Relaxed structures from a DFT study of Mo on Si's site at the Si core of the basal 90° Shockley partial in SiC (P63mc)

They can include metastable forms and reference structures, such as a clean host or a free molecule. Learned potentials proposed many of the starting structures, and made any amorphous part.

The defect in the dipole's cell (C448MoSi447, charge -2), relaxed in r2SCAN:
896
Lattice="19.5527 -20.1928 -1.5565 17.7566 20.1928 1.5522 0 0 12.3107" pbc="T T T"
Si 8.975 -2.388 -0.186
C 8.89 -5.505 -0.064
C 17.58 -17.965 -0.011
Si 19.367 -17.343 -0.007
C 19.456 -15.449 -0.009
Si 15.937 -14.795 -0.009
Si 21.242 -14.824 -0.011
C 15.974 -12.902 -0.009
C 21.285 -12.922 -0.013
Si 14.207 -12.274 -0.01
Si 19.512 -12.288 -0.011
Si 24.853 -12.31 -0.02
C 14.207 -10.398 -0.011
C 19.522 -10.395 -0.012
C 24.866 -10.401 -0.015
Si 12.43 -9.792 -0.014
Si 17.744 -9.764 -0.011
Si 23.086 -9.753 -0.013
Si 28.433 -9.761 -0.017
C 12.413 -7.916 -0.019
C 17.722 -7.872 -0.011
C 23.079 -7.844 -0.011
C 28.443 -7.838 -0.011
Si 8.884 -7.356 -0.036
Si 14.173 -7.283 -0.012
Si 19.493 -7.238 -0.01
Si 24.863 -7.191 -0.01
Si 30.236 -7.209 -0.019
C 14.131 -5.405 -0.009
C 19.439 -5.349 -0.008
C 24.838 -5.283 -0.006
C 30.264 -5.304 -0.024
Si 10.646 -4.889 -0.02
Si 5.409 -4.814 -0.022
Si 15.877 -4.748 -0.007
Si 21.208 -4.7 -0.01
Si 32.079 -4.69 -0.012
Si 26.633 -4.606 0.023
C 10.653 -3.057 -0.01
C 5.491 -2.927 -0.019
C 15.775 -2.857 0
C 21.09 -2.809 -0.012
C 32.163 -2.789 -0.013
Si 13.991 -2.255 0.002
Si 3.79 -2.239 0.011
Si 19.274 -2.195 -0.006
Si 24.667 -2.093 0.011
Si 30.358 -2.112 -0.025
C 13.784 -0.367 0.027
C 19.056 -0.311 -0.001
C 36.011 -0.304 -0.002
C 26.578 -2.673 0.075
C 4.056 -0.347 0.072
Si 5.932 0.242 0.123
Si 11.992 0.227 0.07
Mo 27.353 0.416 0.232
Si 9.406 0.203 1.201
C 8.072 -3.029 1.362
Si 25.234 0.508 1.389
C 8.967 2.094 1.413
C 20.233 -17.98 1.535
C 22.12 -15.467 1.53
C 16.809 -15.43 1.529
Si 23.919 -14.852 1.522
Si 18.583 -14.808 1.529
C 13.327 -12.88 1.528
C 18.625 -12.911 1.528
C 23.954 -12.941 1.521
Si 16.857 -12.281 1.528
Si 22.179 -12.295 1.525
C 11.55 -10.41 1.526
C 16.862 -10.396 1.527
C 22.192 -10.395 1.526
C 27.54 -10.412 1.521
Si 9.773 -9.811 1.522
Si 15.085 -9.776 1.527
Si 20.41 -9.76 1.528
Si 25.761 -9.753 1.524
C 9.766 -7.943 1.51
C 15.065 -7.892 1.526
C 20.393 -7.861 1.529
C 25.763 -7.835 1.528
Si 11.531 -7.327 1.525
Si 16.827 -7.255 1.528
Si 22.171 -7.221 1.529
Si 27.549 -7.185 1.531
C 6.257 -5.457 1.515
C 11.51 -5.464 1.528
C 16.774 -5.37 1.531
C 22.123 -5.329 1.53
C 27.558 -5.273 1.545
Si 8.03 -4.879 1.456
Si 13.244 -4.788 1.529
Si 18.531 -4.724 1.531
Si 23.901 -4.667 1.531
Si 29.388 -4.66 1.529
C 2.89 -2.871 1.541
C 13.168 -2.897 1.541
C 18.414 -2.832 1.533
C 23.786 -2.779 1.533
C 29.456 -2.782 1.529
Si 6.373 -2.359 1.526
Si 11.398 -2.312 1.525
Si 16.615 -2.216 1.54
Si 21.954 -2.167 1.528
Si 33.11 -2.171 1.531
C 21.695 -0.289 1.532
C 33.365 -0.281 1.511
Si 19.904 0.329 1.54
Si 35.157 0.336 1.53
Si 29.854 0.406 1.519
C 14.381 2.177 1.549
C 19.723 2.222 1.541
C 24.899 2.367 1.549
Si 5.181 2.796 1.544
Si 10.753 2.756 1.514
Si 16.156 2.82 1.544
Si 21.475 2.862 1.538
C 5.249 4.696 1.535
C 10.688 4.658 1.53
C 16.067 4.712 1.541
C 21.395 4.751 1.543
C 31.926 4.787 1.545
Si 7.056 5.307 1.508
Si 12.47 5.314 1.538
Si 17.84 5.354 1.541
Si 23.153 5.397 1.548
Si 28.422 5.448 1.546
C 7.078 7.227 1.526
C 12.444 7.224 1.539
C 17.798 7.25 1.541
C 23.118 7.283 1.545
C 28.426 7.322 1.543
Si 10.655 7.853 1.536
Si 16.014 7.869 1.541
Si 21.344 7.884 1.542
Si 26.651 7.909 1.547
C 10.659 9.768 1.54
C 16.007 9.763 1.542
C 21.329 9.765 1.541
C 26.644 9.776 1.537
Si 14.23 10.402 1.542
Si 19.559 10.395 1.542
Si 24.869 10.38 1.538
C 14.252 12.307 1.545
C 19.572 12.287 1.543
C 24.867 12.25 1.534
Si 16.039 12.93 1.546
Si 21.348 12.897 1.541
C 16.096 14.823 1.549
C 21.39 14.78 1.542
Si 17.89 15.45 1.549
Si 27.652 -2.09 1.643
C 11.155 -0.422 1.591
C 1.347 -0.318 1.552
C 16.391 -0.331 1.558
Si 3.151 0.302 1.568
Si 14.573 0.284 1.582
C 3.354 2.193 1.552
C 30.081 2.309 1.561
Si 26.653 2.927 1.57
Si 31.848 2.896 1.551
C 26.667 4.829 1.576
C 18.005 17.346 1.556
Si 16.253 17.995 1.554
C 6.746 -0.524 1.759
C 28.192 -0.353 1.968
C 8.278 -0.528 2.471
Si 8.809 -2.359 2.905
Si 8.884 -7.342 3.044
C 8.879 -5.48 3.019
Si 10.619 -4.833 3.049
Si 24.684 -2.106 3.045
C 24.412 -0.23 3.004
C 30.82 -0.227 3.022
Si 22.577 0.358 3.045
Si 7.941 2.718 2.971
C 7.954 4.64 3.025
C 17.578 -17.963 3.068
Si 19.365 -17.342 3.071
C 19.454 -15.448 3.068
Si 15.948 -14.782 3.068
Si 21.24 -14.823 3.067
C 15.979 -12.895 3.068
C 21.283 -12.921 3.065
Si 14.207 -12.279 3.068
Si 19.511 -12.288 3.067
Si 24.855 -12.312 3.057
C 14.208 -10.403 3.067
C 19.522 -10.395 3.067
C 24.867 -10.402 3.063
Si 12.432 -9.797 3.064
Si 17.743 -9.766 3.067
Si 23.085 -9.756 3.065
Si 28.433 -9.76 3.062
C 12.419 -7.926 3.059
C 17.721 -7.873 3.068
C 23.076 -7.849 3.067
C 28.443 -7.836 3.071
Si 14.175 -7.284 3.063
Si 19.492 -7.239 3.068
Si 24.858 -7.199 3.067
Si 30.235 -7.205 3.074
C 14.134 -5.406 3.064
C 19.437 -5.351 3.07
C 24.829 -5.299 3.069
C 30.265 -5.296 3.083
Si 5.41 -4.819 3.064
Si 15.877 -4.746 3.07
Si 21.205 -4.703 3.068
Si 32.083 -4.69 3.073
Si 26.617 -4.624 3.078
C 5.497 -2.941 3.073
C 10.576 -2.937 3.055
C 15.771 -2.853 3.077
C 21.084 -2.813 3.067
C 32.177 -2.797 3.08
C 26.553 -2.715 3.09
Si 3.785 -2.249 3.081
Si 13.982 -2.248 3.084
Si 19.271 -2.197 3.072
Si 30.393 -2.085 3.059
C 3.973 -0.351 3.111
C 13.699 -0.366 3.139
C 19.046 -0.314 3.071
C 36.007 -0.302 3.079
Si 5.765 0.239 3.147
Si 0.503 0.321 3.095
Si 17.251 0.31 3.084
Si 32.556 0.366 3.059
C 6.069 2.13 3.067
C 11.662 2.118 3.085
C 17.069 2.204 3.081
C 22.351 2.247 3.081
C 32.715 2.26 3.08
Si 2.486 2.83 3.094
Si 13.454 2.781 3.088
Si 18.828 2.842 3.077
Si 24.077 2.918 3.087
Si 34.482 2.87 3.079
Si 29.272 2.995 3.095
C 13.377 4.68 3.079
C 18.74 4.731 3.079
C 24.03 4.8 3.097
C 29.299 4.854 3.085
Si 9.759 5.278 3.064
Si 15.158 5.334 3.08
Si 20.503 5.371 3.079
Si 25.787 5.434 3.098
Si 31.067 5.433 3.081
C 9.758 7.205 3.074
C 15.122 7.237 3.08
C 20.462 7.263 3.08
C 25.769 7.31 3.089
Si 7.978 7.863 3.068
Si 13.334 7.859 3.08
Si 18.685 7.877 3.08
Si 23.996 7.899 3.083
Si 29.309 7.914 3.081
C 13.333 9.764 3.081
C 18.672 9.765 3.08
C 23.984 9.77 3.078
Si 11.554 10.418 3.08
Si 16.899 10.399 3.081
Si 22.213 10.388 3.079
C 11.571 12.337 3.084
C 16.919 12.297 3.083
C 22.217 12.27 3.079
Si 18.7 12.918 3.083
Si 23.991 12.866 3.072
Si 13.366 12.952 3.083
C 13.412 14.849 3.086
C 18.754 14.807 3.086
Si 20.539 15.427 3.084
Si 15.219 15.469 3.087
C 15.329 17.365 3.091
Si 18.911 17.979 3.095
Si 11.822 0.218 3.186
C 27.531 2.364 3.152
Si 27.872 0.545 3.522
Si 8.34 0.212 4.293
C 8.058 -3.008 4.495
Si 29.979 0.545 4.497
C 8.796 2.08 4.502
C 20.232 -17.979 4.609
Si 22.036 -17.36 4.612
C 22.12 -15.465 4.604
C 16.806 -15.434 4.608
Si 23.918 -14.85 4.597
Si 18.582 -14.811 4.608
C 13.323 -12.889 4.608
C 18.624 -12.913 4.607
C 23.954 -12.94 4.597
Si 16.856 -12.282 4.607
Si 22.178 -12.295 4.603
C 11.551 -10.41 4.603
C 16.861 -10.397 4.607
C 22.192 -10.396 4.604
C 27.539 -10.414 4.598
Si 9.774 -9.81 4.597
Si 15.085 -9.775 4.605
Si 20.41 -9.76 4.605
Si 25.761 -9.753 4.602
C 9.767 -7.944 4.583
C 15.064 -7.89 4.604
C 20.394 -7.86 4.607
C 25.762 -7.834 4.607
Si 11.53 -7.324 4.588
Si 16.826 -7.255 4.606
Si 22.172 -7.22 4.606
Si 27.547 -7.179 4.611
C 6.258 -5.462 4.596
C 11.508 -5.458 4.581
C 16.773 -5.37 4.608
C 22.126 -5.326 4.608
C 27.538 -5.254 4.623
Si 8.022 -4.87 4.555
Si 13.25 -4.799 4.603
Si 18.53 -4.724 4.609
Si 23.906 -4.664 4.606
Si 29.339 -4.599 4.605
C 2.892 -2.866 4.621
C 13.183 -2.918 4.612
C 18.412 -2.833 4.611
C 23.806 -2.766 4.602
C 29.337 -2.63 4.605
Si 11.417 -2.365 4.625
Si 6.377 -2.3 4.609
Si 16.615 -2.216 4.615
Si 21.955 -2.168 4.603
Si 33.125 -2.171 4.607
C 1.361 -0.317 4.644
C 16.403 -0.331 4.622
C 21.692 -0.291 4.578
C 33.372 -0.281 4.612
Si 14.597 0.286 4.639
Si 19.897 0.327 4.6
Si 35.16 0.337 4.62
Si 25.106 0.384 4.602
C 3.368 2.188 4.636
C 14.396 2.179 4.622
C 19.717 2.221 4.615
C 24.953 2.288 4.631
C 30.147 2.399 4.629
Si 10.683 2.683 4.598
Si 5.201 2.781 4.628
Si 16.162 2.823 4.619
Si 21.465 2.862 4.612
Si 31.891 2.938 4.62
C 10.655 4.617 4.609
C 5.256 4.686 4.615
C 16.071 4.713 4.618
C 21.391 4.752 4.618
C 26.659 4.836 4.647
C 31.943 4.813 4.621
Si 7.063 5.293 4.587
Si 12.453 5.294 4.615
Si 17.842 5.355 4.617
Si 23.143 5.413 4.621
Si 28.422 5.443 4.629
C 7.08 7.219 4.603
C 12.436 7.213 4.616
C 17.799 7.251 4.619
C 23.113 7.292 4.621
C 28.425 7.317 4.624
Si 10.653 7.854 4.613
Si 16.015 7.869 4.618
Si 21.34 7.888 4.619
Si 26.65 7.91 4.623
C 10.658 9.769 4.617
C 16.008 9.764 4.619
C 21.327 9.768 4.618
C 26.644 9.775 4.614
Si 14.23 10.404 4.619
Si 19.558 10.396 4.62
Si 24.87 10.382 4.615
C 14.253 12.309 4.621
C 19.571 12.286 4.621
C 24.868 12.255 4.611
Si 16.04 12.931 4.622
Si 21.347 12.897 4.619
C 16.097 14.824 4.625
C 21.389 14.779 4.621
Si 17.891 15.451 4.626
C 18.006 17.349 4.633
Si 16.252 17.995 4.631
Si 27.37 -2.059 4.667
C 6.594 -0.404 4.688
Si 3.178 0.297 4.668
Si 26.668 2.969 4.666
C 11.025 -0.535 4.836
C 26.865 -0.238 4.843
C 9.483 -0.556 5.513
Si 8.975 -2.388 5.97
C 17.58 -17.966 6.146
Si 19.367 -17.344 6.149
C 19.456 -15.45 6.146
Si 15.936 -14.798 6.146
Si 21.242 -14.825 6.145
C 15.971 -12.905 6.145
C 21.284 -12.922 6.143
Si 14.204 -12.278 6.145
Si 19.512 -12.288 6.144
Si 24.853 -12.31 6.135
C 14.206 -10.401 6.143
C 19.522 -10.396 6.144
C 24.866 -10.401 6.14
Si 12.429 -9.792 6.141
Si 17.743 -9.765 6.145
Si 23.085 -9.755 6.143
Si 28.434 -9.763 6.137
C 12.413 -7.916 6.136
C 17.722 -7.872 6.145
C 23.076 -7.846 6.145
C 28.446 -7.841 6.142
Si 8.884 -7.355 6.119
Si 14.173 -7.283 6.143
Si 19.492 -7.239 6.146
Si 24.86 -7.196 6.146
Si 30.236 -7.207 6.135
C 8.891 -5.505 6.092
C 14.131 -5.405 6.146
C 19.437 -5.35 6.147
C 30.265 -5.294 6.13
Si 10.646 -4.888 6.136
Si 5.409 -4.814 6.134
Si 15.877 -4.748 6.148
Si 21.205 -4.702 6.146
Si 32.082 -4.689 6.142
C 10.654 -3.057 6.146
C 5.491 -2.927 6.137
C 21.084 -2.81 6.144
C 32.17 -2.787 6.139
Si 19.269 -2.195 6.149
Si 30.379 -2.106 6.124
C 19.049 -0.311 6.15
C 24.229 -0.257 6.115
C 30.675 -0.219 6.091
Si 22.488 0.349 6.132
Si 32.504 0.368 6.13
C 11.688 2.119 6.141
C 22.339 2.248 6.15
Si 7.952 2.721 6.09
Si 24.063 2.934 6.149
C 7.958 4.643 6.125
Si 9.759 5.281 6.143
Si 7.978 7.862 6.145
C 24.83 -5.289 6.151
Si 26.622 -4.62 6.182
C 15.775 -2.856 6.155
C 26.565 -2.695 6.241
Si 13.991 -2.255 6.158
Si 3.79 -2.239 6.166
Si 24.642 -2.111 6.171
C 13.784 -0.367 6.182
C 4.056 -0.346 6.228
C 36.013 -0.303 6.156
Si 11.992 0.227 6.226
Si 0.497 0.322 6.171
Si 17.242 0.31 6.164
C 6.099 2.139 6.184
C 17.064 2.203 6.16
C 32.703 2.257 6.159
C 27.506 2.356 6.224
Si 13.466 2.793 6.152
Si 18.825 2.839 6.156
Si 29.262 2.943 6.176
Si 34.48 2.866 6.161
C 13.382 4.686 6.154
C 18.738 4.729 6.157
C 24.023 4.808 6.154
C 29.291 4.822 6.17
Si 15.161 5.337 6.155
Si 20.502 5.371 6.157
Si 25.78 5.441 6.175
Si 31.06 5.422 6.16
C 9.759 7.207 6.151
C 15.124 7.239 6.156
C 20.461 7.263 6.158
C 25.767 7.313 6.165
Si 13.335 7.858 6.154
Si 18.684 7.877 6.158
Si 23.993 7.902 6.16
Si 29.308 7.916 6.16
C 13.335 9.762 6.156
C 18.672 9.765 6.158
C 23.983 9.772 6.155
Si 11.556 10.413 6.157
Si 16.899 10.399 6.159
Si 22.212 10.389 6.157
C 11.577 12.327 6.16
C 16.919 12.297 6.161
C 22.217 12.27 6.157
Si 13.369 12.949 6.161
Si 18.7 12.918 6.16
Si 23.992 12.864 6.152
C 13.42 14.846 6.165
C 18.754 14.809 6.163
Si 20.539 15.43 6.163
Si 15.224 15.467 6.165
C 15.337 17.364 6.17
Si 18.913 17.98 6.175
Si 5.932 0.242 6.278
Si 27.153 0.539 6.54
Si 9.407 0.203 7.357
C 8.072 -3.029 7.517
Si 8.03 -4.879 7.612
Si 25.062 0.539 7.585
C 8.968 2.094 7.568
C 20.232 -17.981 7.691
C 22.12 -15.467 7.685
C 16.806 -15.433 7.684
Si 23.919 -14.852 7.677
Si 18.582 -14.81 7.684
C 13.326 -12.883 7.684
C 18.624 -12.913 7.683
C 23.954 -12.941 7.676
Si 16.856 -12.283 7.683
Si 22.178 -12.295 7.681
C 11.55 -10.409 7.681
C 16.861 -10.397 7.682
C 22.192 -10.396 7.682
C 27.541 -10.414 7.676
Si 9.773 -9.81 7.678
Si 15.085 -9.776 7.682
Si 20.409 -9.761 7.683
Si 25.761 -9.755 7.679
C 9.766 -7.943 7.666
C 15.065 -7.892 7.68
C 20.392 -7.862 7.684
C 25.763 -7.837 7.683
Si 11.531 -7.327 7.68
Si 16.826 -7.255 7.684
Si 22.17 -7.222 7.684
Si 27.553 -7.193 7.685
C 6.257 -5.456 7.67
C 11.51 -5.464 7.684
C 16.774 -5.37 7.687
C 22.12 -5.33 7.686
C 27.563 -5.285 7.692
Si 13.244 -4.788 7.684
Si 18.53 -4.723 7.687
Si 23.896 -4.668 7.69
Si 29.388 -4.661 7.684
C 2.89 -2.871 7.697
C 13.169 -2.896 7.696
C 18.413 -2.831 7.69
C 23.775 -2.777 7.695
C 29.462 -2.768 7.684
Si 6.373 -2.359 7.681
Si 11.398 -2.312 7.681
Si 16.614 -2.216 7.696
Si 21.942 -2.169 7.688
Si 33.116 -2.173 7.685
C 11.156 -0.422 7.747
C 1.346 -0.317 7.709
C 16.391 -0.33 7.713
C 21.675 -0.29 7.683
C 33.359 -0.281 7.67
Si 3.151 0.302 7.725
Si 14.573 0.284 7.737
Si 19.891 0.328 7.693
Si 35.157 0.335 7.688
Si 29.935 0.39 7.676
C 3.354 2.193 7.708
C 14.381 2.177 7.704
C 19.717 2.222 7.693
C 30.083 2.287 7.713
C 24.897 2.397 7.703
Si 5.181 2.796 7.7
Si 10.753 2.756 7.67
Si 16.155 2.82 7.699
Si 21.465 2.864 7.692
Si 31.853 2.89 7.702
Si 26.652 2.991 7.75
C 5.249 4.696 7.691
C 10.688 4.658 7.685
C 16.067 4.712 7.696
C 21.391 4.753 7.696
C 31.921 4.78 7.699
C 26.66 4.853 7.722
Si 7.056 5.307 7.663
Si 12.47 5.314 7.693
Si 17.84 5.354 7.696
Si 23.145 5.406 7.701
Si 28.422 5.454 7.704
C 7.078 7.227 7.681
C 12.444 7.224 7.694
C 17.798 7.25 7.697
C 23.115 7.288 7.698
C 28.425 7.324 7.698
Si 10.655 7.852 7.691
Si 16.014 7.869 7.697
Si 21.341 7.887 7.697
Si 26.649 7.915 7.701
C 10.659 9.767 7.695
C 16.007 9.763 7.698
C 21.328 9.767 7.696
C 26.644 9.779 7.691
Si 14.23 10.401 7.697
Si 19.558 10.396 7.697
Si 24.868 10.382 7.694
C 14.253 12.307 7.7
C 19.572 12.287 7.699
C 24.866 12.251 7.689
Si 16.04 12.93 7.7
Si 21.347 12.898 7.696
C 16.097 14.823 7.703
C 21.39 14.781 7.698
Si 17.891 15.45 7.704
C 18.006 17.346 7.711
Si 16.255 17.995 7.708
Si 27.664 -2.102 7.75
C 28.183 -0.248 7.847
C 6.746 -0.524 7.914
C 8.278 -0.528 8.627
Si 8.809 -2.359 9.06
Si 7.941 2.718 9.127
C 17.573 -17.965 9.225
Si 19.362 -17.343 9.227
C 19.452 -15.449 9.223
Si 15.945 -14.785 9.224
Si 21.239 -14.824 9.222
C 15.978 -12.897 9.223
C 21.283 -12.921 9.22
Si 14.209 -12.277 9.224
Si 19.511 -12.288 9.222
Si 24.855 -12.312 9.213
C 14.209 -10.402 9.221
C 19.521 -10.396 9.222
C 24.867 -10.402 9.218
Si 12.432 -9.797 9.219
Si 17.742 -9.766 9.222
Si 23.085 -9.756 9.22
Si 28.434 -9.762 9.218
C 12.419 -7.926 9.214
C 17.721 -7.873 9.223
C 23.076 -7.848 9.222
C 28.445 -7.84 9.226
Si 8.884 -7.343 9.2
Si 14.175 -7.284 9.218
Si 19.492 -7.239 9.223
Si 24.86 -7.199 9.222
Si 30.237 -7.211 9.226
C 8.879 -5.48 9.175
C 14.134 -5.406 9.219
C 19.437 -5.351 9.226
C 24.832 -5.298 9.222
C 30.269 -5.303 9.232
Si 5.41 -4.819 9.22
Si 10.619 -4.833 9.204
Si 15.877 -4.746 9.226
Si 21.205 -4.702 9.226
Si 32.087 -4.698 9.228
Si 26.625 -4.632 9.216
C 5.497 -2.941 9.228
C 10.576 -2.937 9.211
C 15.771 -2.853 9.233
C 21.082 -2.812 9.228
C 32.187 -2.805 9.233
C 26.576 -2.729 9.203
Si 3.785 -2.249 9.236
Si 13.982 -2.248 9.24
Si 19.27 -2.196 9.23
Si 24.692 -2.095 9.207
Si 30.409 -2.118 9.229
C 19.044 -0.313 9.23
C 36.002 -0.303 9.237
C 24.363 -0.218 9.165
C 30.794 -0.249 9.193
Si 17.25 0.311 9.242
Si 22.547 0.362 9.203
Si 32.544 0.359 9.222
C 6.069 2.13 9.223
C 11.662 2.118 9.241
C 17.068 2.204 9.236
C 22.338 2.252 9.231
C 32.708 2.254 9.236
Si 2.485 2.829 9.249
Si 13.454 2.781 9.244
Si 18.826 2.842 9.233
Si 34.479 2.867 9.235
C 7.954 4.64 9.181
C 13.377 4.679 9.235
C 18.739 4.731 9.234
C 24.023 4.814 9.246
C 29.297 4.846 9.238
Si 9.759 5.278 9.219
Si 15.159 5.334 9.236
Si 20.503 5.372 9.236
Si 31.065 5.43 9.239
C 9.759 7.205 9.229
C 15.122 7.237 9.236
C 20.462 7.264 9.236
C 25.766 7.32 9.241
Si 7.978 7.862 9.223
Si 13.335 7.859 9.235
Si 18.685 7.877 9.235
Si 23.992 7.903 9.238
Si 29.309 7.916 9.238
C 13.333 9.764 9.236
C 18.672 9.765 9.236
C 23.982 9.773 9.233
Si 11.554 10.417 9.234
Si 16.899 10.399 9.237
Si 22.211 10.39 9.235
C 11.572 12.336 9.236
C 16.919 12.297 9.239
C 22.217 12.271 9.234
Si 18.699 12.918 9.239
Si 23.991 12.866 9.228
Si 13.367 12.95 9.237
C 13.415 14.848 9.239
C 18.754 14.808 9.242
Si 20.539 15.427 9.24
Si 15.221 15.468 9.242
C 15.331 17.365 9.245
C 3.974 -0.351 9.267
C 13.699 -0.366 9.295
Si 5.766 0.239 9.302
Si 11.822 0.218 9.342
Si 0.501 0.32 9.252
C 27.513 2.371 9.286
Si 24.057 2.937 9.252
Si 29.265 2.986 9.251
Si 25.779 5.451 9.255
Si 18.91 17.979 9.251
Si 27.841 0.54 9.54
Si 8.34 0.212 10.449
C 9.767 -7.945 10.738
Si 11.529 -7.325 10.744
C 11.508 -5.459 10.737
Si 8.022 -4.87 10.711
C 8.058 -3.008 10.651
C 29.353 -2.663 10.749
C 21.695 -0.287 10.743
C 26.79 -0.335 10.702
Si 29.925 0.531 10.676
C 8.796 2.08 10.658
Si 7.063 5.293 10.743
C 20.231 -17.979 10.764
Si 22.035 -17.36 10.767
C 22.119 -15.465 10.759
C 16.805 -15.434 10.763
Si 18.581 -14.811 10.764
Si 23.918 -14.85 10.752
C 13.33 -12.879 10.763
C 18.624 -12.913 10.762
C 23.954 -12.94 10.752
Si 16.856 -12.282 10.763
Si 22.178 -12.295 10.758
C 11.551 -10.41 10.758
C 16.861 -10.396 10.762
C 22.192 -10.395 10.76
C 27.54 -10.414 10.753
Si 9.774 -9.812 10.753
Si 15.085 -9.775 10.76
Si 20.41 -9.759 10.761
Si 25.761 -9.753 10.757
C 15.064 -7.89 10.759
C 20.395 -7.859 10.762
C 25.763 -7.834 10.761
Si 16.826 -7.255 10.761
Si 22.174 -7.218 10.761
Si 27.548 -7.179 10.765
C 6.258 -5.463 10.752
C 16.774 -5.37 10.764
C 22.13 -5.324 10.763
C 27.541 -5.255 10.772
Si 13.25 -4.799 10.758
Si 18.53 -4.723 10.765
Si 23.912 -4.658 10.76
Si 29.347 -4.614 10.758
C 2.892 -2.866 10.777
C 13.183 -2.918 10.768
C 18.413 -2.832 10.768
C 23.817 -2.764 10.755
Si 11.417 -2.365 10.781
Si 6.377 -2.3 10.764
Si 16.616 -2.216 10.772
Si 21.966 -2.163 10.761
Si 33.121 -2.175 10.77
Si 27.396 -2.076 10.788
C 6.595 -0.404 10.843
C 1.361 -0.318 10.799
C 16.405 -0.331 10.779
C 33.355 -0.283 10.772
Si 3.178 0.297 10.823
Si 14.598 0.286 10.795
Si 19.901 0.328 10.76
Si 35.15 0.336 10.778
Si 25.124 0.407 10.789
C 3.368 2.187 10.791
C 14.397 2.179 10.778
C 19.716 2.222 10.771
C 24.93 2.308 10.769
C 30.137 2.381 10.778
Si 10.684 2.683 10.753
Si 5.201 2.781 10.783
Si 16.163 2.823 10.775
Si 21.464 2.863 10.773
Si 31.88 2.928 10.778
Si 26.649 2.983 10.819
C 10.655 4.617 10.765
C 5.256 4.686 10.771
C 16.072 4.713 10.774
C 21.392 4.753 10.775
C 31.94 4.807 10.776
C 26.658 4.852 10.786
Si 12.453 5.294 10.77
Si 17.843 5.355 10.774
Si 23.145 5.413 10.782
Si 28.425 5.445 10.787
C 7.08 7.219 10.759
C 12.436 7.213 10.772
C 17.799 7.251 10.774
C 23.114 7.293 10.778
C 28.427 7.32 10.777
Si 10.653 7.853 10.768
Si 16.016 7.869 10.774
Si 21.341 7.888 10.776
Si 26.651 7.909 10.781
C 10.659 9.767 10.772
C 16.008 9.764 10.775
C 21.327 9.768 10.774
C 26.644 9.775 10.77
Si 14.23 10.403 10.774
Si 19.558 10.395 10.775
Si 24.869 10.382 10.771
C 14.253 12.309 10.776
C 19.571 12.286 10.777
C 24.868 12.255 10.766
Si 16.04 12.931 10.778
Si 21.347 12.897 10.775
C 16.097 14.824 10.78
C 21.389 14.779 10.776
Si 17.891 15.451 10.782
C 18.005 17.349 10.789
Si 16.251 17.995 10.788
C 11.025 -0.536 10.991
C 9.483 -0.556 11.668
Si 7.952 2.722 12.246
C 24.25 -0.262 12.28
C 30.646 -0.231 12.257
Si 0.496 0.322 12.325
Si 17.246 0.31 12.321
Si 22.517 0.353 12.294
Si 32.482 0.366 12.297
C 6.099 2.139 12.339
C 11.689 2.119 12.296
C 17.066 2.204 12.317
C 22.339 2.248 12.306
C 32.695 2.256 12.317
C 27.52 2.456 12.338
Si 13.466 2.793 12.307
Si 18.828 2.839 12.313
Si 24.072 2.922 12.311
Si 34.473 2.865 12.318
Si 29.265 2.961 12.325
C 7.958 4.643 12.28
C 13.382 4.686 12.31
C 18.74 4.729 12.313
C 24.028 4.802 12.313
C 29.309 4.845 12.322
Si 9.759 5.281 12.299
Si 15.162 5.337 12.311
Si 20.504 5.37 12.314
Si 25.789 5.427 12.337
Si 31.067 5.433 12.318
C 9.759 7.207 12.306
C 15.124 7.238 12.312
C 20.462 7.263 12.314
C 25.77 7.306 12.322
Si 7.978 7.862 12.301
Si 13.335 7.858 12.31
Si 18.685 7.876 12.314
Si 23.997 7.897 12.317
Si 29.311 7.915 12.316
C 13.335 9.762 12.312
C 18.672 9.765 12.314
C 23.984 9.769 12.311
Si 11.556 10.412 12.312
Si 16.899 10.398 12.314
Si 22.213 10.387 12.312
C 11.577 12.324 12.315
C 16.919 12.297 12.316
C 22.218 12.269 12.312
Si 13.368 12.948 12.318
Si 18.699 12.918 12.316
Si 23.992 12.863 12.307
C 13.419 14.844 12.321
C 18.754 14.809 12.319
Si 20.539 15.429 12.318
Si 15.222 15.467 12.321
C 15.335 17.364 12.326
Si 18.912 17.98 12.331
